Relaxed structures: Fm-3m NaBr(110) on Ia-3 La2O3(110)

4 cells of NaBr(110) on 1 of La2O3(110), with [1-11] along [1-1-1]; the film is strained by −3.8% and −3.8% in the plane and +3.0% along its normal. The learned potential PET-MAD placed the film on the substrate, for up to three pairs of terminations. DFT then relaxed up to 6 Å on each side of the interface, with the rest of the substrate held and the rest of the film rigid, and the same atoms of each slab alone.

The interface (36 Br, 40 La, 36 Na and 60 O atoms), relaxed in r2SCAN+rVV10:
172
Lattice="9.8162 0 0 -3.2721 9.2548 0 0 0 51.2" pbc="T T F"
La 4.711 0.272 6.821
O 4.1 2.507 6.833
O 0.89 4.561 6.765
O 7.115 6.402 6.965
La 4.948 6.988 7.026
O 2.652 7.501 7.045
La 1.665 2.4 7.053
La -1.365 4.477 7.212
O -0.659 2.122 7.302
O 2.568 0.045 7.376
La 1.816 5.771 8.542
O 4.325 5.663 8.748
O 5.628 8.332 8.708
O 5.627 0.937 8.795
La -1.796 7.83 8.832
La 4.753 3.272 8.928
O 7.13 3.611 9.024
O -0.551 5.779 9.025
La 8.031 1.32 9.139
O 2.262 3.368 9.073
O -0.788 9.168 10.623
O 2.236 6.903 10.688
La 4.723 7.082 10.72
O -0.532 2.456 10.846
La 4.898 0.006 10.926
La -1.616 4.638 10.926
O 7.094 6.813 10.976
La 1.826 2.185 11.136
O 4.312 2.358 11.136
O 7.343 0.053 11.219
O 7.095 3.458 12.748
La -1.45 7.966 12.677
O -0.551 5.642 12.838
O 4.314 5.945 12.763
La 8.367 1.421 12.906
La 1.822 6.048 12.906
O 2.231 3.675 12.973
O 0.895 8.362 13.048
O 0.895 0.901 13.063
La 4.722 3.602 13.134
O 4.167 9.246 14.609
La 7.994 4.759 14.681
O -2.488 7.166 14.699
O 4.056 2.019 14.82
La 1.636 2.314 14.909
La 4.908 6.941 14.909
O -0.784 2.609 14.999
O 2.488 6.716 15.12
La 1.822 9.123 15.138
O 5.649 4.636 15.21
La 8.367 1.025 16.685
O 1.041 0.953 16.845
O 2.377 3.726 16.756
O -0.895 5.52 16.77
La 4.722 3.207 16.913
La -1.823 7.834 16.913
O 0.551 8.241 16.981
O 5.993 1.169 17.07
La 1.45 5.916 17.141
O 5.503 7.937 17.056
O 5.76 4.558 18.617
O 8.775 2.271 18.706
La 1.45 2.446 18.688
O 2.721 7.071 18.827
La 4.908 0 18.917
La -1.636 4.627 18.917
O 3.823 2.184 19.006
La 5.095 6.809 19.145
O -2.231 6.984 19.128
O 0.784 4.697 19.217
La 5.091 3.341 20.722
O 1.059 1.319 20.782
O 0.545 8.102 20.782
O 5.996 1.001 20.889
La 8.365 1.418 20.898
La 1.827 6.05 20.923
O 5.512 8.323 20.945
O 7.442 3.74 21.02
O 4.149 5.531 21.039
La -1.831 8.251 21.116
O 4.057 2.48 22.746
O 0.97 4.61 22.68
La 4.732 0.114 22.759
O 7.317 6.734 22.861
La 4.852 6.965 22.95
La 1.646 2.31 22.985
O 2.426 7.229 23.036
O 9.052 2.017 23.141
La -1.466 4.53 23.116
O -0.905 9.219 23.325
O 4.185 5.364 24.409
O 6.98 3.438 24.523
La 1.811 5.582 24.683
La -1.854 7.821 24.821
O 5.612 8.32 24.812
O 5.711 0.84 24.9
La 4.717 3.246 24.898
La 7.926 1.309 25.006
O -0.651 5.83 24.964
O 2.196 3.273 25.075
Na 5.064 7.407 26.894
Na -1.252 5.037 27.034
Na 5.249 0.477 27.175
Br 0.335 0.591 27.329
Na 1.912 2.873 27.276
Br 0.369 7.553 27.341
Br 6.84 2.817 27.619
Br 3.557 5.159 27.56
Br 6.891 6.368 29.213
Br 3.646 8.631 29.334
Br 3.608 1.713 29.38
Br 0.299 4.045 29.392
Na 1.93 6.375 29.52
Na -1.29 8.657 29.453
Na 8.549 1.681 29.561
Na 5.23 4.07 29.584
Na 5.263 0.562 31.542
Na -1.324 5.218 31.531
Na 5.269 7.496 31.515
Br 0.36 0.55 31.604
Na 1.977 2.887 31.562
Br 6.888 2.885 31.635
Br 3.601 5.213 31.636
Br 0.325 7.52 31.602
Br 3.613 1.729 33.734
Na 8.521 1.729 33.734
Br 0.341 4.043 33.734
Na 5.249 4.043 33.734
Na 1.977 6.356 33.734
Br 6.885 6.356 33.734
Na -1.295 8.67 33.734
Br 3.613 8.67 33.734
Br 0.341 0.572 35.879
Na 5.249 0.572 35.879
Na 1.977 2.886 35.879
Br 6.885 2.886 35.879
Na -1.295 5.199 35.879
Br 3.613 5.199 35.879
Br 0.341 7.513 35.879
Na 5.249 7.513 35.879
Br 3.613 1.729 38.025
Na 8.521 1.729 38.025
Br 0.341 4.043 38.025
Na 5.249 4.043 38.025
Na 1.977 6.356 38.025
Br 6.885 6.356 38.025
Na -1.295 8.67 38.025
Br 3.613 8.67 38.025
Na 5.247 0.575 40.125
Na 1.974 2.888 40.125
Na -1.298 5.202 40.125
Na 5.247 7.516 40.125
Br 0.343 0.571 40.189
Br 6.887 2.885 40.189
Br 3.615 5.199 40.189
Br 0.343 7.512 40.189
Br 3.611 1.733 42.262
Br 0.338 4.046 42.262
Br 6.883 6.36 42.262
Br 3.611 8.674 42.262
Na 8.525 1.728 42.409
Na 5.253 4.042 42.409
Na 1.98 6.356 42.409
Na -1.292 8.669 42.409
Na 5.243 0.578 44.278
Na 1.971 2.892 44.278
Na -1.301 5.205 44.278
Na 5.243 7.519 44.278
Br 0.345 0.571 44.53
Br 6.889 2.885 44.53
Br 3.617 5.199 44.53
Br 0.345 7.512 44.53

The strained slab of Fm-3m NaBr(110) alone (36 Br and 36 Na atoms), relaxed in r2SCAN+rVV10:
72
Lattice="9.8162 0 0 -3.2721 9.2548 0 0 0 30.72" pbc="T T F"
Br 0.373 0.595 6.71
Br 6.917 2.909 6.71
Br 3.645 5.223 6.71
Br 0.372 7.536 6.71
Na 5.273 0.6 6.961
Na 2.001 2.914 6.961
Na -1.271 5.228 6.961
Na 5.273 7.542 6.961
Na 8.552 1.754 8.83
Na 5.28 4.067 8.83
Na 2.008 6.381 8.83
Na -1.264 8.695 8.83
Br 3.64 1.755 8.977
Br 0.368 4.069 8.977
Br 6.912 6.383 8.977
Br 3.64 8.697 8.977
Br 0.371 0.595 11.052
Na 5.276 0.597 11.111
Na 2.004 2.911 11.111
Br 6.915 2.908 11.052
Na -1.268 5.225 11.111
Br 3.643 5.222 11.052
Br 0.371 7.536 11.052
Na 5.276 7.538 11.111
Br 3.642 1.752 13.214
Na 8.55 1.752 13.214
Br 0.37 4.066 13.214
Na 5.278 4.066 13.214
Na 2.006 6.38 13.214
Br 6.914 6.38 13.214
Na -1.266 8.693 13.214
Br 3.642 8.693 13.214
Br 0.37 0.595 15.359
Na 5.278 0.595 15.359
Na 2.006 2.909 15.359
Br 6.914 2.909 15.359
Na -1.266 5.223 15.359
Br 3.642 5.223 15.359
Br 0.37 7.536 15.359
Na 5.278 7.536 15.359
Br 3.642 1.752 17.505
Na 8.55 1.752 17.505
Br 0.37 4.066 17.505
Na 5.278 4.066 17.505
Na 2.006 6.38 17.505
Br 6.914 6.38 17.505
Na -1.266 8.693 17.505
Br 3.642 8.693 17.505
Na 5.276 0.598 19.605
Na 2.004 2.912 19.605
Na -1.268 5.225 19.605
Na 5.276 7.539 19.605
Br 0.372 0.594 19.669
Br 6.916 2.908 19.669
Br 3.644 5.222 19.669
Br 0.372 7.535 19.669
Br 3.64 1.756 21.742
Br 0.368 4.07 21.742
Br 6.912 6.383 21.742
Br 3.64 8.697 21.742
Na 8.554 1.752 21.889
Na 5.282 4.065 21.889
Na 2.01 6.379 21.889
Na -1.262 8.693 21.889
Na 5.273 0.601 23.758
Na 2 2.915 23.758
Na -1.272 5.228 23.758
Na 5.272 7.542 23.758
Br 0.374 0.594 24.01
Br 6.919 2.908 24.01
Br 3.647 5.222 24.01
Br 0.374 7.535 24.01

The interface (36 Br, 40 La, 36 Na and 60 O atoms), relaxed in r2SCAN+rVV10:
172
Lattice="9.8162 0 0 -3.2721 9.2548 0 0 0 51.2" pbc="T T F"
O 5.573 0.933 6.722
La 1.867 5.608 6.671
O 5.866 8.563 6.767
La 4.71 3.201 6.911
O 4.21 5.542 6.854
La -1.835 7.83 6.878
O -0.43 5.976 6.962
La 7.859 1.274 7.073
O 2.182 3.456 7.074
O 6.941 3.511 7.169
O -0.828 9.176 8.387
La 4.751 7.072 8.469
O 2.235 6.875 8.551
O -0.577 2.401 8.696
La -1.573 4.601 8.692
La 1.604 9.248 8.743
O 7.155 6.83 8.792
O 7.274 0.117 9.039
La 1.767 2.192 9.005
O 4.268 2.349 9.024
O 7.106 3.474 10.615
O 4.337 5.976 10.605
La -1.453 7.955 10.582
O -0.543 5.659 10.725
La 8.341 1.429 10.78
La 1.822 6.041 10.781
O 0.886 0.883 10.932
O 2.224 3.686 10.853
O 0.866 8.359 10.917
La 4.739 3.617 10.99
La 7.994 4.759 12.533
O 4.167 9.246 12.462
O -2.488 7.166 12.551
O 4.056 2.019 12.672
La 1.636 2.314 12.762
La 4.908 6.941 12.762
O -0.784 2.609 12.851
O 2.488 6.716 12.973
La 1.822 9.123 12.99
O 5.649 4.636 13.062
La 8.367 1.025 14.537
O 2.377 3.726 14.608
O -0.895 5.52 14.623
O 1.041 0.953 14.698
La 4.722 3.207 14.766
La -1.823 7.834 14.766
O 0.551 8.241 14.833
O 5.993 1.169 14.923
O 5.503 7.937 14.908
La 1.45 5.916 14.994
La 1.45 2.446 16.541
O 5.76 4.558 16.469
O 8.775 2.271 16.559
O 2.721 7.071 16.68
La 4.908 0 16.769
La -1.636 4.627 16.769
O 3.823 2.184 16.859
La 5.095 6.809 16.998
O -2.231 6.984 16.98
O 0.784 4.697 17.07
La 5.095 3.339 18.545
O 1.041 1.318 18.63
O 0.551 8.085 18.616
O 5.993 1.014 18.705
La 8.367 1.421 18.773
La 1.822 6.048 18.773
O 5.503 8.302 18.841
O 7.439 3.735 18.916
O 4.167 5.529 18.93
La -1.823 8.23 19.001
O 0.876 4.622 20.477
La 4.708 0.141 20.561
O 4.051 2.543 20.573
O 7.332 6.633 20.704
La 1.631 2.298 20.785
La 4.912 6.936 20.773
O 2.498 7.248 20.845
O 2.361 0.003 21.04
O 9.012 2.086 20.966
La -1.44 4.485 20.982
La 1.839 5.689 22.556
O 5.601 0.918 22.7
O 4.312 5.616 22.736
O 5.611 8.32 22.683
La 4.707 3.231 22.826
La -1.828 7.826 22.832
O 2.286 3.322 22.929
O 7.088 3.668 22.917
La 8.015 1.288 23.042
O -0.565 5.747 22.996
O 2.515 0.132 24.221
O -0.372 2.616 24.303
O 2.254 7.083 24.356
La 4.69 7.143 24.54
La 8.179 4.608 24.649
La 4.934 0.028 24.767
O 7.082 6.727 24.788
La 1.863 2.151 24.868
O 7.335 0.125 25.027
O 4.249 2.45 25.03
Na -2.103 7.597 26.831
Na 7.951 0.792 27.088
Na 4.64 2.859 27.224
Br -0.08 3.183 27.422
Br 6.252 5.114 27.398
Br 2.976 0.496 27.536
Br 3.098 7.616 27.585
Na 1.492 5.464 27.692
Br 6.297 8.76 29.333
Br 6.328 1.786 29.42
Br 3.088 4.059 29.53
Na 7.916 4.121 29.545
Br -0.33 6.467 29.529
Na 1.396 1.781 29.575
Na 4.737 6.399 29.552
Na 1.404 8.733 29.613
Na 7.942 0.611 31.589
Na -1.921 7.612 31.636
Br 3.029 0.639 31.705
Br -0.256 2.935 31.668
Na 4.702 2.927 31.662
Na 1.373 5.259 31.657
Br 6.308 5.263 31.694
Br 3.041 7.555 31.694
Na 1.389 1.784 33.816
Br 6.298 1.784 33.816
Br 3.025 4.097 33.816
Na 7.934 4.097 33.816
Br -0.247 6.411 33.816
Na 4.661 6.411 33.816
Na 1.389 8.725 33.816
Br 6.298 8.725 33.816
Br 3.025 0.627 35.961
Na 7.934 0.627 35.961
Br -0.247 2.941 35.961
Na 4.661 2.941 35.961
Na 1.389 5.254 35.961
Br 6.298 5.254 35.961
Na -1.883 7.568 35.961
Br 3.025 7.568 35.961
Na 1.389 1.784 38.106
Br 6.298 1.784 38.106
Br 3.025 4.097 38.106
Na 7.934 4.097 38.106
Br -0.247 6.411 38.106
Na 4.661 6.411 38.106
Na 1.389 8.725 38.106
Br 6.298 8.725 38.106
Na 7.931 0.629 40.206
Na 4.659 2.943 40.206
Na 1.387 5.257 40.206
Na -1.885 7.57 40.206
Br 3.027 0.626 40.27
Br -0.245 2.939 40.27
Br 6.299 5.253 40.27
Br 3.027 7.567 40.27
Br 6.295 1.787 42.344
Br 3.023 4.101 42.344
Br -0.249 6.415 42.344
Br 6.295 8.729 42.344
Na 1.393 1.783 42.491
Na 7.937 4.097 42.491
Na 4.665 6.41 42.491
Na 1.393 8.724 42.491
Na 7.928 0.633 44.359
Na 4.655 2.946 44.359
Na 1.383 5.26 44.359
Na -1.889 7.574 44.359
Br 3.03 0.626 44.612
Br -0.242 2.939 44.612
Br 6.302 5.253 44.612
Br 3.03 7.567 44.612
